Relaxed point defects in Sn2O3 (R-3)

Each is one defect in a periodic cell, named by the atoms that it adds and removes. Nearby atoms may have rearranged, and its site needn't be the most stable one. Unless it was free, the lattice is the bulk crystal's, which may come from another functional.

P in place of one Sn atom (O36PSn23, atomic moments summing to 0.8 μB), loosely relaxed in HSE06:
60
Lattice="5.314 -9.2041 0 -2.657 -7.6701 6.8674 -7.971 -1.534 -6.8674" pbc="T T T"
O -3.549 -9.386 -5.8
O -6.205 -4.49 -5.754
O -1.423 -10.735 -5.425
P -2.917 -10.735 -4.97
Sn -5.299 -6.125 -4.664
Sn -5.177 -9.223 -2.286
Sn -2.664 -13.822 -2.187
Sn -0.039 -9.191 -2.246
Sn -2.658 -4.569 -2.183
O -7.038 -9.214 -1.289
O 3.404 -9.188 -1.192
O -4.51 -13.82 -1.09
O -1.732 -12.237 -1.093
O -4.382 -10.829 -1.086
O 0.896 -10.821 -1.15
O -1.848 -9.202 -1.116
O -9.7 -7.641 -1.121
O -4.354 -7.605 -1.103
O 0.893 -7.572 -1.134
O -7.057 -6.219 -1.07
O -1.731 -6.16 -1.095
O -4.496 -4.609 -1.1
O 0.831 -4.562 -1.101
O -1.69 -2.965 -1.056
O -7.051 -12.217 -1.03
Sn 2.62 -10.709 -0.058
Sn -5.263 -15.387 0.006
Sn -5.305 -12.295 0.044
Sn 0.004 -12.286 0.006
Sn -2.651 -10.751 -0.003
Sn -7.934 -10.641 0.009
Sn -7.939 -7.775 -0.007
Sn -2.638 -7.664 0.006
Sn 2.617 -7.676 -0.048
Sn -5.311 -6.16 0.005
Sn 0.005 -6.092 -0.001
Sn 0.055 -3.006 0.012
O -3.549 -15.462 1.097
O -0.776 -13.82 1.134
O -3.557 -12.232 1.133
O 1.767 -12.181 1.1
O -0.91 -10.8 1.098
O 4.419 -10.546 1.062
O -3.419 -9.21 1.126
O 1.813 -9.197 1.064
O -6.196 -7.638 1.147
O -0.904 -7.571 1.117
O -3.562 -6.186 1.109
O 1.758 -6.193 1.093
O -0.773 -4.53 1.124
O -6.086 -13.885 1.15
O -6.2 -10.815 1.167
Sn -2.632 -13.86 2.201
Sn -5.241 -9.222 2.238
Sn -0.001 -9.205 2.199
Sn -2.642 -4.595 2.2
Sn -2.675 -7.659 4.629
Sn 0.03 -12.235 4.705
O -1.725 -9.231 5.74
O 0.959 -13.893 5.805

P in place of one Sn atom (O36PSn23, charge -1), loosely relaxed in HSE06:
60
Lattice="5.314 -9.2041 0 -2.657 -7.6701 6.8674 -7.971 -1.534 -6.8674" pbc="T T T"
O -3.618 -9.35 -5.785
O -6.179 -4.448 -5.762
P -3.236 -10.748 -4.753
O -1.744 -10.738 -4.704
Sn -5.289 -6.094 -4.682
Sn -5.133 -9.197 -2.37
Sn -0.02 -9.197 -2.294
Sn -2.666 -13.891 -2.173
Sn -2.652 -4.559 -2.201
O -6.927 -9.222 -1.41
O 0.897 -10.842 -1.185
O -1.823 -9.205 -1.156
O 3.393 -9.182 -1.208
O 0.9 -7.543 -1.156
O -4.508 -13.848 -1.083
O -1.727 -12.271 -1.118
O -4.356 -10.849 -1.136
O -9.712 -7.647 -1.117
O -4.315 -7.583 -1.13
O -1.711 -6.147 -1.123
O -4.495 -4.623 -1.12
O 0.841 -4.525 -1.101
O -1.687 -2.976 -1.073
O -7.054 -12.183 -1.019
O -7.064 -6.27 -1.036
Sn -2.642 -10.762 -0.054
Sn 2.614 -10.714 -0.082
Sn 2.613 -7.66 -0.059
Sn -5.258 -15.419 0.037
Sn -5.294 -12.294 0.016
Sn 0.004 -12.301 -0.02
Sn -7.897 -10.551 0.016
Sn -7.914 -7.873 0.024
Sn -2.613 -7.661 -0.028
Sn -5.299 -6.18 -0.003
Sn 0.016 -6.065 -0.021
Sn 0.067 -2.961 0.026
O 1.774 -9.196 1.023
O -3.53 -15.498 1.107
O -6.071 -13.878 1.148
O -0.765 -13.831 1.12
O -3.533 -12.244 1.099
O 1.754 -12.189 1.078
O -0.908 -10.807 1.059
O 4.353 -10.593 1.065
O -3.38 -9.215 1.089
O -0.891 -7.561 1.088
O -3.529 -6.175 1.084
O 1.752 -6.166 1.082
O -0.765 -4.517 1.113
O -6.13 -10.819 1.156
O -6.119 -7.642 1.161
Sn -2.629 -13.877 2.174
Sn -5.186 -9.235 2.227
Sn -0.012 -9.208 2.172
Sn -2.634 -4.588 2.183
Sn -2.674 -7.647 4.629
Sn 0.042 -12.203 4.718
O -1.735 -9.209 5.73
O 0.962 -13.868 5.802

P in place of one Sn atom (O36PSn23, charge -2, atomic moments summing to 0.8 μB), loosely relaxed in HSE06:
60
Lattice="5.314 -9.2041 0 -2.657 -7.6701 6.8674 -7.971 -1.534 -6.8674" pbc="T T T"
O -3.639 -9.364 -5.781
O -6.225 -4.589 -5.728
P -3.299 -10.748 -4.74
Sn -5.308 -6.153 -4.656
O -1.815 -10.726 -4.604
Sn -5.166 -9.183 -2.365
Sn -0.019 -9.206 -2.322
Sn -2.666 -13.895 -2.175
Sn -2.665 -4.567 -2.218
O -6.923 -9.214 -1.398
O 0.895 -10.851 -1.202
O -4.351 -10.845 -1.153
O -1.815 -9.199 -1.177
O 3.37 -9.187 -1.224
O 0.894 -7.554 -1.175
O -1.708 -6.161 -1.153
O -4.515 -13.831 -1.096
O -1.719 -12.265 -1.133
O -9.764 -7.62 -1.147
O -4.312 -7.573 -1.129
O -4.491 -4.624 -1.117
O 0.831 -4.543 -1.13
O -1.709 -3.003 -1.073
O -7.045 -12.212 -1.036
O -7.053 -6.226 -1.018
Sn -2.639 -10.755 -0.078
Sn 2.615 -10.724 -0.095
Sn 2.606 -7.67 -0.071
Sn -5.264 -15.402 0.037
Sn -5.297 -12.287 0.017
Sn 0.005 -12.302 -0.023
Sn -7.909 -10.575 0.041
Sn -2.61 -7.656 -0.042
Sn -5.295 -6.179 0.019
Sn 0.014 -6.069 -0.041
Sn 0.071 -2.969 0.007
Sn -7.931 -7.837 0.09
O -0.906 -10.798 1.044
O 1.76 -9.209 1.005
O -6.105 -13.87 1.138
O -0.754 -13.814 1.132
O -3.52 -12.223 1.088
O 1.748 -12.18 1.08
O 4.347 -10.593 1.055
O -3.346 -9.211 1.079
O -0.888 -7.567 1.072
O -3.5 -6.156 1.072
O 1.729 -6.207 1.085
O -0.791 -4.535 1.086
O -3.574 -15.356 1.159
O -6.067 -10.815 1.181
O -6.035 -7.631 1.225
Sn -2.625 -13.809 2.208
Sn -5.131 -9.243 2.25
Sn -0.014 -9.207 2.167
Sn -2.625 -4.583 2.186
Sn -2.695 -7.632 4.6
Sn 0.043 -12.21 4.703
O -1.803 -9.232 5.653
O 0.94 -13.864 5.807

P in place of one Sn atom (O36PSn23, charge -3), loosely relaxed in HSE06:
60
Lattice="5.314 -9.2041 0 -2.657 -7.6701 6.8674 -7.971 -1.534 -6.8674" pbc="T T T"
O -3.66 -9.355 -5.771
O -6.288 -4.808 -5.577
P -3.378 -10.741 -4.727
Sn -5.312 -6.265 -4.599
O -1.919 -10.675 -4.437
Sn -5.178 -9.19 -2.34
Sn -0.013 -9.216 -2.338
Sn -2.663 -4.557 -2.214
Sn -2.637 -13.944 -2.129
O -6.901 -9.231 -1.351
O 3.344 -9.184 -1.262
O -4.331 -10.852 -1.157
O 0.907 -10.869 -1.223
O -1.801 -9.202 -1.19
O 0.89 -7.543 -1.206
O -1.688 -6.172 -1.194
O 0.881 -4.545 -1.151
O -4.483 -13.835 -1.069
O -6.982 -12.261 -1.119
O -1.711 -12.277 -1.111
O -9.773 -7.622 -1.095
O -4.309 -7.577 -1.106
O -4.495 -4.63 -1.11
O -1.708 -3.051 -1.056
O -7.052 -6.232 -0.919
Sn -2.625 -10.751 -0.085
Sn 2.653 -10.744 -0.129
Sn 2.599 -7.683 -0.096
Sn -2.587 -7.648 -0.057
Sn 0.027 -6.041 -0.06
Sn -5.297 -12.288 0.019
Sn 0.023 -12.299 -0.016
Sn -7.91 -10.585 -0.048
Sn 0.186 -2.909 -0.039
Sn -5.264 -15.394 0.06
Sn -5.272 -6.177 0.063
Sn -7.953 -7.814 0.287
O -0.892 -10.789 1.039
O 4.392 -10.56 1.015
O 1.763 -9.236 0.96
O -0.87 -7.563 1.049
O -3.443 -6.121 1.045
O -0.794 -4.516 1.024
O -6.127 -13.862 1.126
O -3.528 -12.18 1.111
O 1.765 -12.163 1.08
O -6.071 -10.774 1.127
O -3.313 -9.203 1.072
O 1.712 -6.274 1.091
O -0.735 -13.793 1.16
O -3.62 -15.245 1.254
O -5.917 -7.594 1.341
Sn 0.015 -9.193 2.148
Sn -2.616 -13.735 2.248
Sn -2.56 -4.56 2.163
Sn -5.084 -9.272 2.255
Sn -2.741 -7.544 4.532
Sn 0.078 -12.247 4.666
O -2.023 -9.281 5.313
O 0.946 -13.874 5.802

As in place of one Sn atom (AsO36Sn23, charge -1), loosely relaxed in r2SCAN+rVV10:
60
Lattice="5.314 -9.2041 0 -2.657 -7.6701 6.8674 -7.971 -1.534 -6.8674" pbc="T T T"
O -3.641 -9.235 -5.663
O -6.184 -4.547 -5.684
Sn -5.255 -6.15 -4.592
As -3.299 -10.725 -4.484
Sn -5.311 -9.243 -2.389
Sn -2.691 -13.818 -2.256
Sn 0.008 -9.179 -2.306
Sn -2.584 -4.52 -2.237
O -1.736 -12.225 -1.177
O -4.396 -10.831 -1.159
O 0.925 -10.809 -1.19
O -7.101 -9.251 -1.192
O -1.826 -9.207 -1.191
O -4.317 -7.607 -1.226
O -7.044 -6.209 -1.173
O -1.702 -6.148 -1.151
O -4.469 -4.568 -1.207
O -4.51 -13.877 -1.119
O -7.048 -12.252 -1.058
O 3.45 -9.183 -1.096
O -9.689 -7.664 -1.062
O 0.917 -7.54 -1.143
O 0.816 -4.522 -1.061
O -1.678 -2.963 -1.041
Sn -0.005 -12.271 -0.066
Sn -2.663 -10.741 -0.072
Sn -2.631 -7.667 -0.07
Sn -5.263 -6.139 -0.128
Sn -5.275 -12.328 -0.01
Sn 2.616 -10.719 -0.006
Sn -7.887 -7.721 0.004
Sn 2.61 -7.656 0.014
Sn 0 -6.079 0.005
Sn -5.27 -15.418 0.07
Sn -7.897 -10.718 0.07
Sn 0.035 -2.987 0.128
O -0.765 -13.826 1.038
O 1.716 -9.197 1.04
O -3.539 -6.164 1.024
O -3.501 -15.403 1.099
O -3.516 -12.247 1.069
O 1.709 -12.21 1.095
O -6.117 -10.868 1.138
O -0.931 -10.8 1.053
O -3.426 -9.203 1.07
O -6.099 -7.578 1.051
O -0.926 -7.586 1.089
O 1.724 -6.169 1.143
O -6.068 -13.866 1.164
O 4.303 -10.69 1.209
O -8.439 -9.195 1.21
O -0.814 -4.562 1.167
Sn -2.572 -13.825 2.178
Sn -5.281 -9.197 2.177
Sn -0.051 -9.213 2.195
Sn -2.698 -4.617 2.206
Sn -0.004 -12.272 4.71
Sn -2.652 -7.688 4.709
O 0.952 -13.885 5.818
O -1.722 -9.23 5.844

As in place of one Sn atom (AsO36Sn23, charge -3), loosely relaxed in r2SCAN+rVV10:
60
Lattice="5.314 -9.2041 0 -2.657 -7.6701 6.8674 -7.971 -1.534 -6.8674" pbc="T T T"
O -6.226 -4.607 -5.927
O -3.739 -8.871 -5.549
Sn -5.312 -6.023 -4.646
As -5.582 -2.226 -3.819
Sn -0.092 -9.108 -2.46
Sn -2.665 -13.855 -2.252
Sn -5.37 -9.176 -2.298
Sn -2.728 -4.563 -2.27
O -7.051 -12.212 -1.269
O -4.389 -10.825 -1.297
O -1.882 -9.201 -1.257
O -7.241 -9.15 -1.177
O -4.444 -7.6 -1.164
O -1.773 -6.184 -1.18
O 0.712 -4.534 -1.185
O -1.837 -3.003 -1.168
O -4.518 -13.875 -1.124
O -1.784 -12.271 -1.113
O 0.885 -10.757 -1.133
O 1.014 -7.513 -1.057
O -7.09 -6.228 -1.067
O -4.555 -4.62 -1.136
O 3.454 -9.142 -1.01
O -4.441 -16.856 -0.936
Sn -5.301 -12.27 -0.129
Sn -7.99 -10.768 -0.129
Sn -2.687 -10.712 -0.096
Sn -2.672 -7.676 -0.073
Sn -0.033 -12.265 -0.048
Sn 2.606 -10.705 0.044
Sn -5.342 -6.16 0.02
Sn -0.017 -6.109 -0.05
Sn -0.096 -3.024 0.003
Sn -5.363 -15.33 0.129
Sn -7.999 -7.692 0.118
Sn 2.643 -7.602 0.16
O -6.194 -10.767 0.897
O -3.595 -12.192 1.031
O -3.438 -9.201 1.009
O -0.818 -13.812 1.123
O -6.132 -13.677 1.109
O 1.642 -12.225 1.117
O -0.964 -10.8 1.064
O -0.948 -7.602 1.064
O -3.58 -6.181 1.066
O -0.878 -4.634 1.074
O -3.574 -15.364 1.188
O 4.221 -10.984 1.175
O -8.653 -9.337 1.211
O 1.745 -9.194 1.173
O -6.238 -7.627 1.179
O 1.643 -6.073 1.184
Sn -2.654 -13.727 2.235
Sn -0.101 -9.205 2.19
Sn -2.671 -4.584 2.18
Sn -5.499 -9.354 2.373
Sn -0.072 -12.336 4.631
Sn -2.753 -7.585 4.714
O -1.81 -9.221 5.722
O 0.906 -13.812 5.775

As in place of one Sn atom (AsO36Sn23, charge -2, atomic moments summing to 0.6 μB), loosely relaxed in r2SCAN+rVV10:
60
Lattice="5.314 -9.2041 0 -2.657 -7.6701 6.8674 -7.971 -1.534 -6.8674" pbc="T T T"
O -6.208 -4.58 -5.857
O -3.756 -8.874 -5.571
Sn -5.306 -6.117 -4.675
As -5.595 -2.101 -3.881
Sn -2.689 -13.825 -2.26
Sn -5.357 -9.187 -2.3
Sn -0.023 -9.126 -2.265
Sn -2.715 -4.545 -2.26
O -4.388 -10.822 -1.265
O -7.05 -12.219 -1.249
O -7.229 -9.163 -1.175
O -1.856 -9.185 -1.222
O -4.437 -7.597 -1.173
O -1.777 -6.187 -1.192
O -4.559 -4.595 -1.151
O 0.732 -4.54 -1.154
O -4.521 -13.87 -1.121
O -1.782 -12.247 -1.116
O 0.885 -10.756 -1.121
O 0.961 -7.557 -1.109
O -7.089 -6.212 -1.104
O -1.816 -3.008 -1.141
O -4.442 -16.859 -0.967
O 3.438 -9.169 -1.031
Sn -5.307 -12.273 -0.108
Sn -7.981 -10.769 -0.122
Sn -2.688 -10.713 -0.076
Sn -2.687 -7.664 -0.06
Sn -0.04 -6.108 -0.059
Sn -0.043 -12.266 -0.029
Sn -5.344 -6.145 -0.01
Sn -0.075 -3.03 0.047
Sn -5.369 -15.346 0.105
Sn 2.625 -10.723 0.067
Sn -7.989 -7.672 0.067
Sn 2.643 -7.629 0.119
O -6.206 -10.777 0.939
O -3.593 -12.199 1.049
O -3.459 -9.197 1.012
O -0.838 -13.813 1.109
O -6.131 -13.7 1.101
O 1.637 -12.225 1.121
O -0.967 -10.791 1.074
O 1.728 -9.192 1.135
O -6.235 -7.613 1.146
O -0.949 -7.605 1.051
O -3.589 -6.166 1.057
O 1.632 -6.121 1.128
O -0.872 -4.644 1.093
O -3.576 -15.373 1.163
O 4.23 -10.988 1.209
O -8.672 -9.292 1.196
Sn -2.671 -13.751 2.21
Sn -0.095 -9.196 2.199
Sn -2.675 -4.583 2.194
Sn -5.447 -9.301 2.337
Sn -0.071 -12.323 4.624
Sn -2.745 -7.616 4.706
O 0.886 -13.834 5.751
O -1.803 -9.231 5.754

As in place of one Sn atom (AsO36Sn23, atomic moments summing to 0.6 μB), loosely relaxed in r2SCAN+rVV10:
60
Lattice="5.314 -9.2041 0 -2.657 -7.6701 6.8674 -7.971 -1.534 -6.8674" pbc="T T T"
O -3.593 -9.275 -5.713
O -6.214 -4.546 -5.695
As -3.114 -10.745 -4.683
Sn -5.289 -6.163 -4.621
Sn -5.316 -9.236 -2.265
Sn -0.013 -9.176 -2.297
Sn -2.684 -13.828 -2.233
Sn -2.62 -4.555 -2.24
O -1.736 -12.22 -1.169
O 0.916 -10.804 -1.196
O -1.851 -9.207 -1.191
O -4.365 -7.614 -1.175
O 0.911 -7.576 -1.152
O -1.715 -6.17 -1.15
O -4.486 -4.59 -1.182
O -4.513 -13.834 -1.112
O -4.398 -10.829 -1.133
O -7.105 -9.219 -1.126
O 3.463 -9.187 -1.135
O -9.683 -7.641 -1.068
O -7.057 -6.208 -1.126
O 0.833 -4.564 -1.097
O -1.68 -2.972 -1.075
O -7.048 -12.228 -1.039
Sn 0.001 -12.272 -0.059
Sn -2.653 -10.743 -0.052
Sn 2.621 -10.722 -0.056
Sn -2.641 -7.672 -0.056
Sn -5.29 -6.138 -0.066
Sn -5.267 -15.379 0.034
Sn -5.289 -12.301 0.03
Sn 2.619 -7.67 -0.028
Sn 0 -6.105 -0.01
Sn 0.047 -3.028 0.047
Sn -7.921 -10.711 0.085
Sn -7.918 -7.701 0.051
O -3.546 -6.175 1.046
O -3.538 -15.391 1.128
O -0.769 -13.806 1.073
O -3.526 -12.229 1.098
O 1.74 -12.201 1.072
O -0.911 -10.791 1.054
O 4.361 -10.665 1.146
O -3.428 -9.205 1.082
O 1.798 -9.207 1.065
O -6.143 -7.583 1.114
O -0.917 -7.6 1.081
O 1.737 -6.2 1.115
O -0.801 -4.565 1.13
O -6.086 -13.865 1.162
O -6.155 -10.834 1.165
O -8.6 -9.196 1.198
Sn -2.586 -13.807 2.21
Sn -5.252 -9.194 2.22
Sn -0.02 -9.214 2.191
Sn -2.674 -4.608 2.194
Sn 0.028 -12.248 4.695
Sn -2.624 -7.669 4.675
O 0.958 -13.886 5.807
O -1.709 -9.236 5.813

As in place of one Sn atom (AsO36Sn23, charge +1), loosely relaxed in r2SCAN+rVV10:
60
Lattice="5.314 -9.2041 0 -2.657 -7.6701 6.8674 -7.971 -1.534 -6.8674" pbc="T T T"
O -6.211 -4.55 -5.776
O -3.581 -9.135 -5.74
Sn -2.636 -10.746 -4.654
Sn -5.29 -6.14 -4.663
Sn -2.678 -13.765 -2.211
Sn -5.288 -9.196 -2.22
Sn -0.034 -9.231 -2.203
Sn -2.685 -4.6 -2.211
O -4.486 -13.786 -1.111
O -6.984 -12.177 -1.139
O 0.893 -10.798 -1.107
O -7.137 -9.188 -1.133
O 3.452 -9.206 -1.112
O -9.705 -7.603 -1.103
O -4.388 -7.626 -1.112
O 0.906 -7.634 -1.116
O -1.749 -6.254 -1.143
O -7.054 -6.171 -1.117
O -4.559 -4.573 -1.126
O 0.801 -4.598 -1.135
O -1.76 -3.022 -1.093
O -1.843 -12.06 -1.037
O -4.201 -10.778 -1.047
O -1.93 -9.37 -1.046
Sn -5.309 -15.332 0.012
Sn -5.265 -12.245 0
Sn -0.048 -12.249 0.009
Sn -7.962 -10.733 -0.025
As -2.659 -10.736 -0.002
Sn 2.645 -10.74 0.015
Sn -7.962 -7.662 0.002
Sn -2.66 -7.714 -0.002
Sn 2.651 -7.669 0.006
Sn -5.316 -6.133 -0.006
Sn -0.008 -6.139 -0.021
Sn 0.001 -3.067 -0.003
O -3.47 -12.048 1.049
O -1.113 -10.778 1.042
O -3.387 -9.37 1.045
O -3.557 -15.372 1.112
O -6.06 -13.769 1.137
O -0.816 -13.798 1.12
O 1.677 -12.19 1.137
O -6.209 -10.781 1.089
O 4.389 -10.802 1.118
O -8.758 -9.208 1.114
O 1.816 -9.207 1.122
O -6.213 -7.621 1.114
O -0.931 -7.628 1.1
O -3.581 -6.233 1.107
O 1.723 -6.191 1.107
O -0.825 -4.613 1.103
Sn -2.635 -13.775 2.212
Sn -5.28 -9.238 2.203
Sn -0.034 -9.211 2.211
Sn -2.659 -4.615 2.213
Sn 0.004 -12.25 4.649
Sn -2.676 -7.653 4.656
O -1.736 -9.263 5.74
O 0.919 -13.845 5.769

As in place of one Sn atom (AsO36Sn23, charge +1), relaxed in HSE06:
60
Lattice="5.314 -9.2041 0 -2.657 -7.6701 6.8674 -7.971 -1.534 -6.8674" pbc="T T T"
O -6.213 -4.547 -5.787
O -3.583 -9.133 -5.745
Sn -2.637 -10.749 -4.672
Sn -5.292 -6.139 -4.684
Sn -2.68 -13.764 -2.188
Sn -5.287 -9.193 -2.198
Sn -0.033 -9.231 -2.185
Sn -2.687 -4.601 -2.194
O -4.484 -13.785 -1.095
O -6.982 -12.174 -1.127
O 0.891 -10.798 -1.098
O -7.139 -9.187 -1.124
O 3.45 -9.207 -1.102
O -9.706 -7.599 -1.091
O -4.387 -7.626 -1.101
O 0.909 -7.633 -1.111
O -1.749 -6.26 -1.138
O -7.054 -6.174 -1.108
O -4.561 -4.573 -1.115
O 0.799 -4.598 -1.13
O -1.761 -3.021 -1.088
O -1.843 -12.054 -1.022
O -4.193 -10.783 -1.035
O -1.936 -9.377 -1.036
Sn -5.311 -15.331 0.016
Sn -5.264 -12.242 0.002
Sn -0.047 -12.248 0.011
Sn -7.962 -10.732 -0.027
As -2.658 -10.736 0.001
Sn 2.644 -10.742 0.015
Sn -7.963 -7.662 0.002
Sn -2.658 -7.718 -0.003
Sn 2.652 -7.669 0.006
Sn -5.315 -6.132 -0.006
Sn -0.009 -6.139 -0.026
Sn 0 -3.068 -0.008
O -3.469 -12.04 1.043
O -1.119 -10.781 1.033
O -3.38 -9.373 1.037
O -3.558 -15.374 1.107
O -6.058 -13.767 1.128
O -0.816 -13.797 1.111
O 1.677 -12.188 1.128
O -6.209 -10.779 1.08
O 4.388 -10.806 1.105
O -8.758 -9.209 1.103
O 1.819 -9.206 1.112
O -6.215 -7.617 1.106
O -0.929 -7.629 1.089
O -3.581 -6.237 1.094
O 1.721 -6.192 1.093
O -0.824 -4.615 1.088
Sn -2.632 -13.778 2.198
Sn -5.282 -9.238 2.183
Sn -0.032 -9.209 2.191
Sn -2.659 -4.619 2.188
Sn 0.008 -12.248 4.67
Sn -2.677 -7.649 4.675
O -1.735 -9.264 5.745
O 0.922 -13.847 5.777

As in place of one Sn atom (AsO36Sn23, atomic moments summing to 0.9 μB), relaxed in HSE06:
60
Lattice="5.314 -9.2041 0 -2.657 -7.6701 6.8674 -7.971 -1.534 -6.8674" pbc="T T T"
O -3.578 -9.131 -5.76
O -6.228 -4.541 -5.767
Sn -2.646 -10.743 -4.674
Sn -5.295 -6.143 -4.678
Sn -2.664 -13.768 -2.191
Sn -5.304 -9.205 -2.196
Sn -0.029 -9.207 -2.197
Sn -2.682 -4.599 -2.194
O -4.501 -13.789 -1.111
O -7.016 -12.2 -1.103
O -1.787 -12.158 -1.067
O -4.323 -10.782 -1.085
O 0.904 -10.797 -1.107
O -1.873 -9.273 -1.086
O -7.158 -9.196 -1.117
O 3.461 -9.202 -1.113
O -9.706 -7.607 -1.104
O -4.388 -7.615 -1.106
O 0.918 -7.619 -1.107
O -7.051 -6.186 -1.116
O -1.748 -6.227 -1.12
O -4.536 -4.578 -1.115
O 0.801 -4.598 -1.12
O -1.743 -3.014 -1.102
Sn -5.312 -15.329 -0.007
Sn -0.036 -12.25 0.012
Sn -5.274 -12.245 0.01
Sn -7.963 -10.737 -0.01
As -2.659 -10.735 0.01
Sn 2.645 -10.741 -0.005
Sn -7.966 -7.664 -0.003
Sn -2.658 -7.711 0.003
Sn 2.655 -7.668 0
Sn -5.313 -6.13 -0.011
Sn -0.01 -6.141 -0.015
Sn 0 -3.067 -0.002
O -3.575 -15.391 1.097
O -6.093 -13.788 1.112
O -0.804 -13.806 1.116
O -3.525 -12.156 1.097
O 1.712 -12.203 1.111
O -6.228 -10.787 1.103
O -0.99 -10.779 1.095
O 4.388 -10.797 1.096
O -3.447 -9.268 1.102
O -8.774 -9.206 1.103
O 1.846 -9.206 1.108
O -6.228 -7.605 1.104
O -0.924 -7.614 1.107
O -3.577 -6.212 1.091
O 1.729 -6.189 1.092
O -0.814 -4.608 1.099
Sn -2.643 -13.802 2.197
Sn -5.298 -9.208 2.198
Sn -0.004 -9.214 2.197
Sn -2.657 -4.616 2.186
Sn -0.001 -12.249 4.669
Sn -2.667 -7.66 4.665
O -1.733 -9.268 5.75
O 0.92 -13.859 5.756

As in place of one Sn atom (AsO36Sn23, charge -1), loosely relaxed in HSE06:
60
Lattice="5.314 -9.2041 0 -2.657 -7.6701 6.8674 -7.971 -1.534 -6.8674" pbc="T T T"
O -3.582 -9.116 -5.739
O -6.255 -4.518 -5.718
Sn -5.261 -6.12 -4.664
Sn -2.653 -10.729 -4.64
Sn -5.416 -9.193 -2.275
Sn -2.661 -13.802 -2.231
Sn 0.022 -9.146 -2.23
Sn -2.641 -4.602 -2.203
O -4.637 -10.832 -1.369
O -4.512 -13.813 -1.154
O -7.122 -12.261 -1.073
O -1.707 -12.271 -1.147
O 0.918 -10.795 -1.117
O -7.244 -9.203 -1.136
O 3.457 -9.19 -1.088
O -1.721 -9.131 -1.132
O -9.729 -7.609 -1.095
O -4.391 -7.643 -1.113
O 0.941 -7.573 -1.09
O -7.056 -6.215 -1.131
O -1.745 -6.189 -1.086
O -4.49 -4.617 -1.139
O 0.776 -4.584 -1.088
O -1.744 -3.007 -1.08
Sn -5.281 -12.22 -0.079
Sn -5.321 -15.312 -0.012
Sn -0.012 -12.291 -0.043
As -2.602 -10.765 -0.025
Sn -7.979 -10.742 0.007
Sn 2.633 -10.732 0.004
Sn -7.982 -7.671 0.003
Sn -2.658 -7.725 -0.003
Sn 2.654 -7.654 0.028
Sn -5.307 -6.16 -0.031
Sn -0.017 -6.129 0.021
Sn -0.016 -3.057 0.04
O -0.999 -10.821 1.042
O -3.588 -15.395 1.094
O -6.101 -13.768 1.081
O -0.789 -13.828 1.09
O -3.553 -12.246 1.062
O 1.703 -12.205 1.11
O -6.227 -10.786 1.078
O 4.362 -10.782 1.128
O -8.792 -9.205 1.123
O 1.82 -9.198 1.117
O -6.24 -7.614 1.095
O -0.921 -7.593 1.146
O -3.576 -6.197 1.081
O 1.736 -6.161 1.113
O -0.826 -4.598 1.14
O -3.449 -9.174 1.192
Sn -2.65 -13.797 2.174
Sn -5.282 -9.206 2.199
Sn -0.045 -9.235 2.186
Sn -2.691 -4.624 2.2
Sn -0.049 -12.269 4.674
Sn -2.678 -7.661 4.678
O 0.908 -13.865 5.756
O -1.767 -9.262 5.78

Mo in place of one Sn atom (MoO36Sn23, charge +2), loosely relaxed in r2SCAN+rVV10:
60
Lattice="5.314 -9.2041 0 -2.657 -7.6701 6.8674 -7.971 -1.534 -6.8674" pbc="T T T"
O -6.211 -4.55 -5.775
O -3.578 -9.15 -5.727
Sn -2.629 -10.752 -4.64
Sn -5.324 -6.146 -4.644
Sn -2.693 -13.826 -2.234
Sn -5.337 -9.164 -2.248
Sn 0.02 -9.198 -2.227
Sn -2.658 -4.577 -2.237
O -7.02 -12.188 -1.153
O -7.157 -9.187 -1.152
O -1.737 -6.227 -1.159
O -4.462 -13.783 -1.062
O -1.792 -12.099 -1.066
O -4.255 -10.816 -1.083
O 0.887 -10.777 -1.08
O -1.921 -9.31 -1.078
O 3.448 -9.201 -1.115
O -4.394 -7.654 -1.084
O -9.713 -7.597 -1.105
O 0.927 -7.621 -1.132
O -7.056 -6.193 -1.133
O -4.53 -4.598 -1.137
O 0.801 -4.595 -1.146
O -1.759 -3.009 -1.094
Sn -5.316 -15.345 0.031
Sn -5.338 -12.281 0.004
Sn 0.025 -12.279 0.006
Sn -7.979 -10.732 -0.036
Mo -2.662 -10.744 -0.003
Sn 2.665 -10.727 0.028
Sn -7.976 -7.67 -0.005
Sn 2.66 -7.665 0.008
Sn -2.655 -7.646 -0.001
Sn -5.326 -6.138 -0.012
Sn 0.006 -6.133 -0.032
Sn 0.002 -3.067 -0.008
O -3.563 -15.393 1.13
O -0.849 -13.787 1.08
O 1.716 -12.194 1.148
O -3.527 -12.078 1.089
O -6.197 -10.755 1.053
O -1.048 -10.802 1.068
O 4.403 -10.802 1.128
O -3.4 -9.308 1.073
O -8.753 -9.212 1.12
O 1.834 -9.198 1.14
O -6.235 -7.602 1.122
O -0.918 -7.648 1.071
O -3.592 -6.203 1.115
O 1.72 -6.2 1.113
O -0.813 -4.619 1.101
O -6.092 -13.79 1.158
Sn -2.636 -13.841 2.24
Sn -5.335 -9.201 2.224
Sn 0.015 -9.185 2.236
Sn -2.627 -4.609 2.233
Sn -0.007 -12.269 4.631
Sn -2.682 -7.649 4.645
O -1.747 -9.256 5.735
O 0.925 -13.84 5.775
